Relaxed surfaces of LaIn4 (Cmmm)

Miller indices refer to the conventional cell with roughly a = 4.7 Å, b = 23.7 Å, c = 4.7 Å. A slab's termination, or an adsorbate's site, needn't be the most stable one. Unless it was free, the lattice is the bulk crystal's, which may come from another functional.

A (041) slab (80 In and 20 La atoms), relaxed in r2SCAN+rVV10:
100
Lattice="9.4158 0 0 -2.3539 15.2081 0 0 0 34.0939" pbc="T T F"
In 4.697 14.719 7.969
In 7.056 3.103 8.197
In 2.437 6.909 8.615
In 2.338 9.921 8.781
In 7.124 9.928 8.821
In 7.022 6.926 8.869
In 5.053 1.296 9.292
In 9.055 1.284 9.295
La 7.19 13.167 9.545
La 2.225 13.169 9.55
La 0.035 4.708 9.875
La 4.709 4.748 9.885
In 2.351 0.594 9.969
In 0.095 7.966 10.089
In 4.639 8.126 10.293
In 4.712 11.205 10.461
In 0.012 10.828 10.81
In 4.707 14.854 11.09
In 7.068 2.825 11.408
In 2.377 3.107 11.575
In 2.359 6.258 11.805
In 7.087 6.065 11.903
In 0.002 13.627 12.027
In 6.925 9.698 12.156
In 2.495 9.766 12.246
In 2.838 12.811 12.8
In 6.595 12.805 12.805
La 0.13 0.971 12.901
La 4.602 0.962 12.945
In 4.742 4.325 13.211
In -0.002 4.35 13.252
La -0.009 7.788 13.627
La 4.729 7.656 13.707
In -0.054 11.1 14.1
In 4.732 10.92 14.248
In 7.084 2.605 14.597
In 4.72 14.56 14.613
In 2.352 2.644 14.69
In 0.062 14.308 14.911
In 2.309 5.816 15.121
In 7.121 5.833 15.164
In 2.353 8.963 15.684
In 7.066 8.985 15.712
In 2.428 12.435 15.894
In 6.978 12.446 15.915
In 0.046 0.536 16.221
In 4.737 0.57 16.392
La 4.734 3.935 16.546
La -0.013 3.872 16.65
In 0 7.222 17.047
In 4.708 7.222 17.047
La 0.013 10.573 17.443
La 4.681 10.51 17.548
In 4.679 13.875 17.702
In -0.046 13.909 17.873
In 2.437 1.999 18.179
In 6.987 2.01 18.2
In 2.35 5.46 18.382
In 7.063 5.482 18.409
In 2.295 8.612 18.93
In 7.107 8.629 18.973
In 9.354 0.137 19.183
In 7.064 11.8 19.403
In 2.332 11.84 19.497
In 2.342 15.093 19.481
In 4.684 3.525 19.846
In 0.054 3.345 19.994
La 4.687 6.789 20.387
La 0.009 6.657 20.467
In 0.002 10.095 20.842
In 4.674 10.12 20.883
La 4.814 13.483 21.148
La -0.13 13.474 21.193
In 2.821 1.64 21.289
In 6.577 1.634 21.294
In 6.921 4.679 21.848
In 2.49 4.746 21.938
In -0.002 0.818 22.067
In 2.329 8.38 22.19
In 7.057 8.187 22.289
In 7.039 11.338 22.519
In 2.347 11.619 22.686
In 2.355 14.799 23.004
In -0.012 3.617 23.284
In 4.704 3.24 23.633
In 4.777 6.319 23.801
In -0.095 6.479 24.005
In 7.064 13.851 24.125
La -0.035 9.737 24.219
La 4.707 9.697 24.209
La 2.226 1.278 24.549
La 7.19 1.276 24.544
In 4.363 13.149 24.802
In 0.361 13.161 24.799
In 2.394 7.519 25.225
In 2.292 4.516 25.273
In 7.077 4.523 25.312
In 6.979 7.536 25.479
In 2.36 11.342 25.897
In 2.364 14.934 26.125

A (131) slab (32 In and 8 La atoms), relaxed in r2SCAN+rVV10:
40
Lattice="6.6432 0 0 -1.6387 12.9707 0 0 0 27.2302" pbc="T T F"
In -0.006 4.898 7.425
In 4.843 9.637 8.016
La 3.375 6.216 8.496
In 0.104 7.482 8.731
In 1.766 3.142 8.938
In 4.869 3.14 8.967
In 3.293 0.623 9.486
La -0.024 0.215 9.605
In 0.215 10.404 10.123
In 3.348 10.319 10.434
In 4.866 7.697 11.088
In 1.814 7.704 11.173
In 3.291 4.563 11.345
La -0.037 4.854 11.394
In 1.633 1.941 12.026
In 5.005 1.928 12.029
La 1.677 12.066 12.657
In 5.015 12.153 12.763
In -0.063 9.186 13.212
In 3.338 9.245 13.404
In 1.696 6.278 13.826
In 5.097 6.336 14.018
In 0.019 3.37 14.467
La 3.357 3.457 14.573
In 1.668 0.624 15.201
In 5.039 0.611 15.205
La 5.071 10.668 15.836
In 1.743 10.96 15.886
In 0.168 7.826 16.143
In 3.22 7.818 16.057
In 1.686 5.204 16.796
In 4.819 5.118 17.108
La 0.053 2.337 17.625
In 3.38 1.929 17.744
In 0.165 12.383 18.264
In 3.268 12.38 18.292
In 4.931 8.04 18.499
La 1.659 9.306 18.734
In 0.191 5.886 19.214
In 5.04 10.624 19.805

A (172) slab (48 In and 12 La atoms), relaxed in r2SCAN+rVV10 with the first 24 atoms held:
60
Lattice="10.5178 0 0 4.2332 14.0475 0 0 0 26.5251" pbc="T T F"
In 8.448 9.127 11.172
In 7.385 3.29 11.285
In 10.555 11.5 11.397
In 9.492 5.731 11.551
La 8.429 0.115 11.799
In 11.599 8.541 12.043
In 10.536 2.742 12.179
In 13.707 10.99 12.315
La 2.126 5.368 12.559
In 5.296 13.8 12.807
In 4.233 8.03 12.961
In 3.17 2.193 13.073
In 6.341 10.404 13.186
In 5.278 4.634 13.34
La 8.448 13.066 13.588
In 7.385 7.444 13.832
In 6.322 1.645 13.968
In 9.492 9.893 14.103
La 8.429 4.271 14.347
In 11.599 12.703 14.595
In 10.536 6.934 14.75
In 9.474 1.097 14.862
In 12.644 9.307 14.974
In 11.581 3.538 15.128
La 6.307 2.332 8.332
In 8.743 13.547 8.259
In 9.515 10.649 8.482
In 8.511 4.852 8.683
In 11.68 13.161 8.707
La 10.482 7.556 9.021
In 9.519 2.029 9.108
In 12.652 10.293 9.325
In 11.53 4.357 9.455
In 4.286 12.528 9.718
In 3.171 7.123 9.83
La 2.141 1.212 10.026
In 5.207 9.587 10.072
In 4.17 3.948 10.255
In 7.268 12.036 10.462
La 6.345 6.495 10.752
In 5.284 0.891 11.04
La 4.248 11.931 15.326
In 2.056 0.552 15.659
In 3.364 6.423 15.663
In 5.516 8.87 16.06
La 4.22 3.146 16.176
In 6.25 5.882 16.463
In 7.366 11.639 16.561
In 8.454 8.077 16.843
In 9.601 13.996 16.862
In 7.397 2.321 17
La 10.554 10.809 17.098
In 9.211 5.162 17.585
In 12.61 13.488 17.579
In 11.667 7.755 17.663
In 1.742 4.911 17.81
La 10.572 2.058 17.909
In 3.293 10.057 17.89
In 5.158 12.911 18.35
In 3.108 0.938 18.504

A (110) slab (24 In and 6 La atoms), relaxed in r2SCAN+rVV10 with the first 10 atoms held:
30
Lattice="4.687 0 0 0 12.2048 0 0 0 28.9782" pbc="T T F"
In 0 4.371 12.439
In 2.344 6.515 12.861
La 0 8.905 13.331
In 2.344 11.297 13.801
La 0 1.483 14.271
In 2.344 3.873 14.741
In 0 6.017 15.162
In 2.344 8.664 15.682
In 0 10.843 16.111
In 2.344 0.817 16.539
In 0 5.51 7.956
In 2.344 7.424 8.429
La 0 9.752 8.721
In 2.344 12.136 9.282
La 0 2.384 9.606
In 2.344 4.744 10.107
In 0 6.98 10.663
In 2.344 9.508 11.033
In 0 11.745 11.424
In 2.344 1.755 11.892
In 0 3.456 16.955
In 2.344 5.612 17.468
La 0 7.937 18.03
In 2.344 10.431 18.226
La 0 0.649 18.944
In 2.344 3.017 19.271
In 0 4.863 19.73
In 2.344 8.145 20.43
In 0 9.922 20.913
In 2.344 11.675 21.032

A (001) slab (24 In and 6 La atoms), relaxed in r2SCAN+rVV10 with the first 10 atoms held:
30
Lattice="4.7079 0 0 -2.3539 11.9756 0 0 0 27.3575" pbc="T T F"
In 0 0 12.507
In 2.354 2.22 12.507
In 0 4.873 12.507
In 2.354 7.103 12.507
In 0 9.755 12.507
In 2.354 0 14.851
La 0 2.437 14.851
In 2.354 4.918 14.851
In 0 7.058 14.851
La 2.354 9.538 14.851
In 0 0 7.689
In 2.354 1.923 7.757
In 0 4.955 7.768
In 2.354 7.02 7.768
In 0 10.053 7.757
La 0 2.475 10.125
La 2.354 9.501 10.125
In 2.354 4.938 10.246
In 0 7.038 10.246
In 2.354 0 10.29
In 2.354 2.277 17.214
In 0 4.85 17.176
In 2.354 7.126 17.176
In 0 9.699 17.214
In 0 0 17.254
In 2.354 4.987 19.448
In 0 6.988 19.448
In 2.354 0 19.459
La 0 2.479 19.497
La 2.354 9.496 19.497

A (130) slab (48 In and 12 La atoms), relaxed in r2SCAN+rVV10:
60
Lattice="9.374 0 0 0 13.9027 0 0 0 27.8059" pbc="T T F"
In 7.031 0.104 7.945
In 4.716 5.707 8.495
In 9.345 5.707 8.495
In 7.031 10.962 8.692
In 2.344 11.201 9.01
La 4.777 2.271 9.122
La 9.284 2.271 9.122
In 7.031 7.431 9.366
In 2.344 7.236 9.602
In 4.787 12.79 9.559
In 9.274 12.79 9.559
In 2.344 4.181 10.334
In 7.031 4.318 10.342
In 2.344 0.47 10.628
La 0.045 9.432 10.593
La 4.642 9.432 10.593
In 7.031 0.758 11.024
In 4.738 6.12 11.542
In 9.323 6.12 11.542
In 7.031 11.569 11.799
In 2.344 11.435 12.067
In 4.712 3.076 12.373
In 9.349 3.076 12.373
In 7.031 8.382 12.658
In 2.344 8.295 12.777
La 0.051 13.626 13.063
La 4.636 13.626 13.063
In 2.344 5.027 13.436
In 7.031 4.91 13.562
In 0 10.316 13.903
In 4.687 10.316 13.903
In 2.344 1.819 14.244
In 7.031 1.702 14.37
La 4.738 7.006 14.743
La 9.323 7.006 14.743
In 7.031 12.337 15.029
In 2.344 12.249 15.148
In 0.025 3.653 15.432
In 4.662 3.653 15.432
In 7.031 9.197 15.739
In 2.344 9.063 16.006
In 0.051 0.608 16.264
In 4.636 0.608 16.264
In 2.344 5.971 16.781
In 7.031 6.259 17.178
La 4.732 11.199 17.213
La 9.329 11.199 17.213
In 2.344 2.41 17.464
In 7.031 2.547 17.472
In 0.1 7.841 18.247
In 4.587 7.841 18.247
In 7.031 13.395 18.204
In 2.344 13.2 18.44
La 0.09 4.457 18.684
La 4.597 4.457 18.684
In 7.031 9.431 18.796
In 2.344 9.669 19.114
In 0.029 1.021 19.311
In 4.658 1.021 19.311
In 2.344 6.625 19.861

A (261) slab (48 In and 12 La atoms), relaxed in r2SCAN+rVV10 with the first 23 atoms held:
60
Lattice="10.4898 0 0 3.1694 13.5366 0 0 0 26.7013" pbc="T T F"
In 9.452 3.435 11.437
In 1.056 0.981 11.542
In 6.32 12.063 11.647
In 8.414 9.186 11.974
In 10.509 6.763 12.062
La 2.113 4.117 12.267
In 4.207 1.471 12.472
La 9.471 12.361 12.678
In 11.565 9.716 12.883
In 3.169 7.292 12.971
In 5.264 4.416 13.298
In 7.358 1.961 13.403
In 12.621 13.043 13.508
In 4.226 10.167 13.834
In 6.32 7.743 13.923
La 8.414 5.098 14.128
In 10.509 2.452 14.333
La 5.282 13.342 14.539
In 7.377 10.697 14.744
In 9.471 8.273 14.832
In 11.565 5.397 15.159
In 3.169 2.942 15.264
In 5.264 0.487 15.368
In 4.298 8.982 8.324
In 6.385 6.837 8.424
In 8.512 4.787 8.476
In 10.747 12.847 8.472
La 10.334 1.996 8.609
In 5.27 13.125 8.796
La 7.278 10.361 8.995
In 9.371 7.645 9.098
In 11.387 5.153 9.188
In 3.081 2.408 9.456
In 4.97 0.077 9.579
In 1.981 7.9 9.804
In 10.531 10.284 9.927
In 4.207 5.817 10.233
La 6.258 3.139 10.376
La 3.129 11.327 10.652
In 8.47 0.587 10.893
In 5.354 8.78 11.197
In 7.379 6.238 11.279
In 10.561 11.194 15.494
In 2.087 8.721 15.626
La 4.221 6.129 16.07
In 6.37 3.488 16.329
La 8.42 0.754 16.419
In 3.329 11.644 16.66
In 5.52 9.23 16.946
In 7.411 6.537 17.042
In 9.521 3.966 17.213
In 1.017 1.562 17.301
In 6.433 12.08 17.511
In 8.488 9.612 17.623
La 10.662 7.125 17.802
In 2.037 4.305 18.01
La 4.214 1.77 18.157
In 9.304 12.557 18.211
In 11.543 10.637 18.329
In 3.137 8.467 18.508
